Relaxed structures: P63/mmc Lu(0001) on 4H SiC(0001)A

3 cells of Lu(0001) on 4 of SiC(0001)A, with [01-10] along [11-20]; the film is strained by +1.4% and +1.4% in the plane and −0.7% along its normal. The learned potential PET-MAD placed the film on the substrate, for up to three pairs of terminations. DFT then relaxed up to 6 Å on each side of the interface, with the rest of the substrate held and the rest of the film rigid, and the same atoms of each slab alone.

The interface (C40Lu15Si40), relaxed in r2SCAN+rVV10:
95
Lattice="6.1479 0 0 -3.074 5.3243 0 0 0 50.4" pbc="T T F"
Si 3.072 1.773 6.767
C 1.629 0.942 7.695
C 4.512 0.941 7.693
C 3.071 3.441 7.69
C -0.004 3.549 7.829
Si 3.071 5.324 8.039
Si -1.455 2.71 8.387
Si 1.448 2.712 8.386
Si -0.003 5.225 8.388
C 3.073 5.324 10.094
C 3.073 0.009 10.266
C 1.545 2.656 10.265
C 4.6 2.656 10.265
Si -0.001 1.761 10.832
Si -1.55 4.443 10.832
Si 1.548 4.443 10.832
Si 3.073 1.773 10.865
C 0 1.775 12.735
C 3.074 1.775 12.735
C -1.537 4.437 12.735
C 1.537 4.437 12.735
Si 0 0 13.358
Si 3.074 0 13.358
Si -1.537 2.662 13.358
Si 1.537 2.662 13.358
C 0 0 15.243
C 3.074 0 15.243
C -1.537 2.662 15.243
C 1.537 2.662 15.243
Si 1.537 0.887 15.874
Si 4.611 0.887 15.874
Si 0 3.549 15.874
Si 3.074 3.549 15.874
C 1.537 0.887 17.766
C 4.611 0.887 17.766
C 0 3.549 17.766
C 3.074 3.549 17.766
Si 0 0 18.389
Si 3.074 0 18.389
Si -1.537 2.662 18.389
Si 1.537 2.662 18.389
C 0 0 20.275
C 3.074 0 20.275
C -1.537 2.662 20.275
C 1.537 2.662 20.275
Si 0 1.775 20.905
Si 3.074 1.775 20.905
Si -1.537 4.437 20.905
Si 1.537 4.437 20.905
C 0 1.775 22.797
C 3.074 1.775 22.797
C -1.537 4.437 22.797
C 1.537 4.437 22.797
Si 0 0 23.421
Si 3.074 0 23.421
Si -1.537 2.662 23.421
Si 1.537 2.662 23.421
C 0 0 25.306
C 3.074 0 25.306
C -1.537 2.662 25.306
C 1.537 2.662 25.306
Si 1.537 0.887 25.94
Si 4.612 0.885 25.937
Si 0.002 3.551 25.937
Si 3.071 3.551 25.937
C 1.538 0.888 27.819
C 4.613 0.886 27.833
C 0.002 3.554 27.833
C 3.072 3.551 27.833
Si -1.536 2.663 28.415
Si 3.076 0.003 28.467
Si 1.536 2.663 28.467
Si -3.072 5.324 28.467
C 0.021 0.007 30.335
C 3.062 0.017 30.334
C 1.533 2.646 30.334
C -1.535 2.665 30.324
Si 0.006 1.766 30.849
Si 3.063 1.779 30.849
Si -1.526 4.45 30.849
Lu 1.538 4.439 31.71
Lu 1.538 0.889 33.048
Lu -1.535 2.668 33.105
Lu 5.606 0.818 35.706
Lu 2.511 2.692 35.72
Lu -0.475 4.443 35.725
Lu 1.528 0.882 38.406
Lu 4.602 2.657 38.406
Lu 1.528 4.432 38.406
Lu 5.626 0.877 41.097
Lu 2.552 2.651 41.097
Lu -0.522 4.426 41.097
Lu 1.526 0.867 43.701
Lu 4.6 2.642 43.701
Lu 1.526 4.417 43.701

The strained slab of P63/mmc Lu(0001) alone (Lu15), relaxed in r2SCAN+rVV10:
15
Lattice="6.1479 0 0 -3.074 5.3243 0 0 0 24" pbc="T T F"
Lu 1.528 0.894 6.636
Lu 4.602 2.668 6.636
Lu 1.528 4.443 6.636
Lu -0.514 0.907 9.29
Lu 2.56 2.682 9.29
Lu -0.514 4.456 9.29
Lu 1.536 0.909 12.003
Lu -1.538 2.684 12.003
Lu 1.536 4.459 12.003
Lu -0.514 0.904 14.694
Lu 2.56 2.679 14.694
Lu -0.514 4.453 14.694
Lu 1.534 0.894 17.298
Lu -1.54 2.669 17.298
Lu 1.534 4.444 17.298

The interface (C40Lu15Si40), relaxed in r2SCAN+rVV10:
95
Lattice="6.1479 0 0 -3.074 5.3243 0 0 0 50.4" pbc="T T F"
C 1.532 0.915 7.174
C 0.015 3.538 7.185
C 3.045 3.537 7.18
Si 1.531 2.664 7.605
Si -1.545 2.845 7.68
Si -2.903 5.225 7.689
Si -0.171 5.233 7.682
C 3.09 0.01 9.59
C 6.129 0.01 9.591
C 4.609 2.639 9.59
C 1.536 2.662 9.596
Si 0.011 1.781 10.197
Si 3.061 1.78 10.197
Si -1.537 4.435 10.199
Si 1.536 4.423 10.197
C 0 1.775 12.093
C 3.074 1.775 12.093
C -1.537 4.437 12.093
C 1.537 4.437 12.093
Si 0 0 12.716
Si 3.074 0 12.716
Si -1.537 2.662 12.716
Si 1.537 2.662 12.716
C 0 0 14.602
C 3.074 0 14.602
C -1.537 2.662 14.602
C 1.537 2.662 14.602
Si 1.537 0.887 15.232
Si 4.611 0.887 15.232
Si 0 3.549 15.232
Si 3.074 3.549 15.232
C 1.537 0.887 17.124
C 4.611 0.887 17.124
C 0 3.549 17.124
C 3.074 3.549 17.124
Si 0 0 17.748
Si 3.074 0 17.748
Si -1.537 2.662 17.748
Si 1.537 2.662 17.748
C 0 0 19.633
C 3.074 0 19.633
C -1.537 2.662 19.633
C 1.537 2.662 19.633
Si 0 1.775 20.264
Si 3.074 1.775 20.264
Si -1.537 4.437 20.264
Si 1.537 4.437 20.264
C 0 1.775 22.156
C 3.074 1.775 22.156
C -1.537 4.437 22.156
C 1.537 4.437 22.156
Si 0 0 22.779
Si 3.074 0 22.779
Si -1.537 2.662 22.779
Si 1.537 2.662 22.779
C 0 0 24.665
C 3.074 0 24.665
C -1.537 2.662 24.665
C 1.537 2.662 24.665
Si 1.537 0.887 25.295
Si 4.611 0.887 25.295
Si 0 3.549 25.295
Si 3.074 3.549 25.295
C 1.519 0.895 27.18
C 4.6 0.874 27.188
C 3.095 3.531 27.198
C 0 3.56 27.195
Si 3.043 0.016 27.813
Si -1.503 2.634 27.83
Si 1.537 2.671 27.801
Si 3.065 5.31 27.795
C 2.992 0.044 29.717
C -1.437 2.583 29.746
C 1.539 2.69 29.674
C 3.051 5.278 29.657
Si 3.084 1.852 30.3
Si -1.597 4.361 30.306
Si 1.464 4.488 30.317
Si 0.164 1.644 30.418
C 0.495 1.423 32.305
Lu 2.553 0.256 32.491
Lu -1.367 2.581 32.555
Lu 1.826 3.358 32.811
Lu 0.167 0.727 34.697
Lu 0.105 4.346 35.513
Lu 3.298 2.508 35.551
Lu 2.241 0.781 38.083
Lu -0.833 2.555 38.083
Lu 2.241 4.33 38.083
Lu 0.19 0.775 40.774
Lu 3.264 2.55 40.774
Lu 0.19 4.325 40.774
Lu 2.239 0.766 43.378
Lu -0.835 2.54 43.378
Lu 2.239 4.315 43.378

The interface (C40Lu15Si40), relaxed in r2SCAN+rVV10:
95
Lattice="6.1479 0 0 -3.074 5.3243 0 0 0 50.4" pbc="T T F"
C 0.018 0.01 7.169
C 3.049 0.013 7.175
C 1.536 2.64 7.178
Si 1.532 0.888 7.606
Si 4.608 0.702 7.679
Si 0.149 3.639 7.676
Si 2.921 3.638 7.674
C 1.536 0.887 9.593
C 4.61 0.903 9.588
C -0.016 3.542 9.587
C 3.088 3.54 9.587
Si 0.014 0.008 10.172
Si 3.058 0.009 10.173
Si 1.536 2.645 10.172
Si 4.611 2.661 10.181
C 0 0 12.072
C 3.074 0 12.072
C -1.537 2.662 12.072
C 1.537 2.662 12.072
Si 0 1.775 12.702
Si 3.074 1.775 12.702
Si -1.537 4.437 12.702
Si 1.537 4.437 12.702
C 0 1.775 14.594
C 3.074 1.775 14.594
C -1.537 4.437 14.594
C 1.537 4.437 14.594
Si 0 0 15.217
Si 3.074 0 15.217
Si -1.537 2.662 15.217
Si 1.537 2.662 15.217
C 0 0 17.103
C 3.074 0 17.103
C -1.537 2.662 17.103
C 1.537 2.662 17.103
Si 1.537 0.887 17.734
Si 4.611 0.887 17.734
Si 0 3.549 17.734
Si 3.074 3.549 17.734
C 1.537 0.887 19.625
C 4.611 0.887 19.625
C 0 3.549 19.625
C 3.074 3.549 19.625
Si 0 0 20.249
Si 3.074 0 20.249
Si -1.537 2.662 20.249
Si 1.537 2.662 20.249
C 0 0 22.134
C 3.074 0 22.134
C -1.537 2.662 22.134
C 1.537 2.662 22.134
Si 0 1.775 22.765
Si 3.074 1.775 22.765
Si -1.537 4.437 22.765
Si 1.537 4.437 22.765
C 0 1.775 24.657
C 3.074 1.775 24.657
C -1.537 4.437 24.657
C 1.537 4.437 24.657
Si 0 0 25.28
Si 3.074 0 25.28
Si -1.537 2.662 25.28
Si 1.537 2.662 25.28
C 0.021 0.006 27.176
C 3.063 0.002 27.176
C 4.616 2.639 27.169
C 1.542 2.682 27.162
Si 1.546 0.931 27.816
Si 4.615 0.853 27.803
Si -0.008 3.545 27.789
Si 3.093 3.549 27.785
C 4.621 0.788 29.716
C 1.561 1.014 29.74
C -0.026 3.538 29.672
C 3.134 3.554 29.657
Si 4.606 2.564 30.317
Si -2.966 5.309 30.313
Si -0.068 5.296 30.302
Si 1.571 2.872 30.415
C 1.588 3.267 32.302
Lu 4.658 0.299 32.498
Lu 1.531 1.084 32.564
Lu -0.757 3.46 32.803
Lu 2.35 3.325 34.711
Lu -0.748 1.465 35.52
Lu -0.756 5.141 35.56
Lu 1.27 1.543 38.094
Lu -1.804 3.317 38.094
Lu 1.27 5.092 38.094
Lu -0.78 1.537 40.785
Lu 2.293 3.312 40.785
Lu -0.78 5.087 40.785
Lu 1.268 1.527 43.389
Lu -1.806 3.302 43.389
Lu 1.268 5.077 43.389
